Relaxed structures: P63/mmc LiO(0001) on Pn-3m Cu2O(111)

4 cells of LiO(0001) on 1 of Cu2O(111), with [1-210] along [10-1]; the film is strained by −3.3% and −3.3% in the plane and +0.1% along its normal. The learned potential PET-MAD placed the film on the substrate, for up to three pairs of terminations. DFT then relaxed up to 6 Å on each side of the interface, with the rest of the substrate held and the rest of the film rigid, and the same atoms of each slab alone.

The interface (36 Cu, 40 Li and 58 O atoms), relaxed in r2SCAN+rVV10:
134
Lattice="5.996 0 0 -2.998 5.1927 0 0 0 53.76" pbc="T T F"
O 3 1.224 6.657
Cu 1.522 0.423 7.312
Cu 4.491 0.457 7.327
Cu 2.971 2.905 7.322
Cu 0.072 2.359 7.548
O 2.999 4.689 7.812
O -0.015 3.45 9.099
Cu 3.003 4.962 9.649
Cu -0.007 5.174 9.677
Cu -1.495 2.601 9.764
Cu 1.473 2.615 9.779
O 2.986 1.71 10.286
O 0 0 11.483
Cu 0 1.731 12.095
Cu 2.998 1.731 12.095
Cu -1.499 4.327 12.095
Cu 1.499 4.327 12.095
O 0 3.462 12.707
O 2.998 1.731 13.931
Cu 1.499 0.865 14.543
Cu 4.497 0.865 14.543
Cu 0 3.462 14.543
Cu 2.998 3.462 14.543
O 0 0 15.155
O 0 3.462 16.378
Cu 0 0 16.991
Cu 2.998 0 16.991
Cu -1.499 2.596 16.991
Cu 1.499 2.596 16.991
O 2.998 1.731 17.602
O 0 0 18.826
Cu 0 1.731 19.438
Cu 2.998 1.731 19.438
Cu -1.499 4.327 19.438
Cu 1.499 4.327 19.438
O 0 3.462 20.05
O 2.998 1.731 21.274
Cu 1.499 0.865 21.886
Cu 4.497 0.865 21.886
Cu 0 3.462 21.886
Cu 2.998 3.462 21.886
O 0 0 22.47
O 0.024 3.445 23.705
Cu -1.475 2.567 24.334
Cu 1.53 2.575 24.33
Cu -2.963 5.169 24.298
Cu 0.034 5.181 24.334
O 3.022 1.714 24.972
O -2.914 5.135 26.119
Cu 0.147 1.738 26.545
Cu -1.367 4.247 26.54
Cu 1.557 4.184 26.541
Cu 3.139 1.632 26.842
O 0.072 3.41 27.317
O 3.382 1.488 28.591
Li -1.033 2.517 28.716
Li 0.313 4.798 28.713
O -1.257 4.195 29.78
O 0.165 1.619 29.93
O 1.678 4.228 29.929
Li 1.9 0.952 30.113
Li 3.146 3.125 30.2
Li 4.501 0.855 30.426
Li 0.208 3.338 30.682
O -1.339 4.227 31.242
O 0.117 1.612 31.373
O 3.127 1.652 31.357
O 1.658 4.274 31.375
Li 3.117 0.068 32.406
Li 1.787 2.417 32.433
Li 4.496 2.439 32.416
Li -2.806 5.078 32.384
O 1.643 0.766 33.642
O 4.65 0.766 33.645
O 0.147 3.365 33.637
O 3.148 3.37 33.642
Li 0.15 1.634 34.387
Li 3.147 1.634 34.387
Li -1.349 4.23 34.387
Li 1.649 4.23 34.387
O 1.65 0.768 35.154
O 4.648 0.768 35.154
O 0.151 3.364 35.154
O 3.149 3.364 35.154
Li -1.349 2.498 36.278
Li 1.649 2.498 36.278
Li -2.848 5.095 36.278
Li 0.15 5.095 36.278
O 0.15 1.633 37.404
O 3.148 1.633 37.404
O -1.349 4.23 37.404
O 1.649 4.23 37.404
Li 1.649 0.768 38.171
Li 4.647 0.768 38.171
Li 0.15 3.365 38.171
Li 3.148 3.365 38.171
O 0.148 1.634 38.939
O 3.146 1.634 38.939
O -1.35 4.231 38.939
O 1.647 4.231 38.939
Li -1.349 2.5 40.064
Li 1.648 2.5 40.064
Li -2.848 5.096 40.064
Li 0.149 5.096 40.064
O 1.648 0.768 41.187
O 4.646 0.768 41.187
O 0.149 3.365 41.187
O 3.147 3.365 41.187
Li 0.15 1.634 41.955
Li 3.147 1.634 41.955
Li -1.349 4.23 41.955
Li 1.649 4.23 41.955
O 1.65 0.768 42.722
O 4.648 0.768 42.722
O 0.151 3.364 42.722
O 3.149 3.364 42.722
Li -1.339 2.489 43.839
Li 1.638 2.503 43.843
Li -2.859 5.099 43.843
Li 0.16 5.086 43.839
O 3.134 1.642 44.879
O -1.363 4.238 44.879
O 0.167 1.624 45.019
O 1.666 4.22 45.019
Li 1.715 0.732 45.652
Li 3.214 3.328 45.652
Li 4.573 0.808 45.838
Li 0.076 3.405 45.838
O 3.1 1.663 46.405
O -1.397 4.26 46.405
O 0.179 1.62 46.541
O 1.677 4.216 46.541
Li 1.683 2.482 47.178
Li -2.814 5.078 47.178

The strained slab of P63/mmc LiO(0001) alone (40 Li and 40 O atoms), relaxed in r2SCAN+rVV10:
80
Lattice="5.996 0 0 -2.998 5.1927 0 0 0 32" pbc="T T F"
Li -1.301 2.47 6.942
Li 0.198 5.066 6.942
O 3.184 1.612 7.566
O -1.313 4.208 7.566
O 0.111 1.655 7.732
O 1.61 4.251 7.733
Li 1.586 0.804 8.289
Li 3.085 3.399 8.29
Li 4.732 0.718 8.496
Li 0.235 3.314 8.496
O 3.179 1.614 9.091
O -1.318 4.211 9.091
O 0.16 1.627 9.258
O 1.659 4.223 9.258
Li -1.34 2.493 10.308
Li 1.678 2.481 10.32
Li -2.819 5.077 10.32
Li 0.159 5.089 10.308
O 1.667 0.757 11.449
O 3.166 3.353 11.449
O 4.662 0.758 11.452
O 0.165 3.354 11.452
Li 0.166 1.623 12.213
Li 3.163 1.623 12.213
Li -1.333 4.22 12.213
Li 1.664 4.22 12.213
O 1.666 0.757 12.98
O 4.664 0.757 12.98
O 0.167 3.353 12.98
O 3.165 3.353 12.98
Li -1.333 2.488 14.104
Li 1.664 2.488 14.104
Li -2.832 5.084 14.104
Li 0.166 5.084 14.104
O 0.166 1.623 15.229
O 3.164 1.623 15.229
O -1.333 4.219 15.229
O 1.665 4.219 15.229
Li 1.665 0.758 15.997
Li 4.663 0.758 15.997
Li 0.166 3.354 15.997
Li 3.164 3.354 15.997
O 0.164 1.623 16.765
O 3.162 1.623 16.765
O -1.335 4.22 16.765
O 1.663 4.22 16.765
Li -1.333 2.489 17.89
Li 1.664 2.489 17.89
Li -2.832 5.085 17.89
Li 0.165 5.085 17.89
O 1.664 0.757 19.013
O 4.662 0.757 19.013
O 0.165 3.354 19.013
O 3.163 3.354 19.013
Li 0.166 1.623 19.781
Li 3.163 1.623 19.781
Li -1.333 4.22 19.781
Li 1.664 4.22 19.781
O 1.666 0.757 20.548
O 4.664 0.757 20.548
O 0.167 3.353 20.548
O 3.165 3.353 20.548
Li -1.323 2.479 21.664
Li 1.654 2.492 21.668
Li -2.843 5.088 21.668
Li 0.176 5.075 21.664
O 3.15 1.631 22.705
O -1.347 4.227 22.705
O 0.183 1.613 22.844
O 1.682 4.209 22.844
Li 1.731 0.721 23.478
Li 3.23 3.317 23.478
Li 4.589 0.798 23.663
Li 0.092 3.394 23.663
O 3.116 1.652 24.23
O -1.381 4.249 24.23
O 0.194 1.609 24.367
O 1.694 4.206 24.367
Li 1.699 2.471 25.004
Li -2.798 5.068 25.004
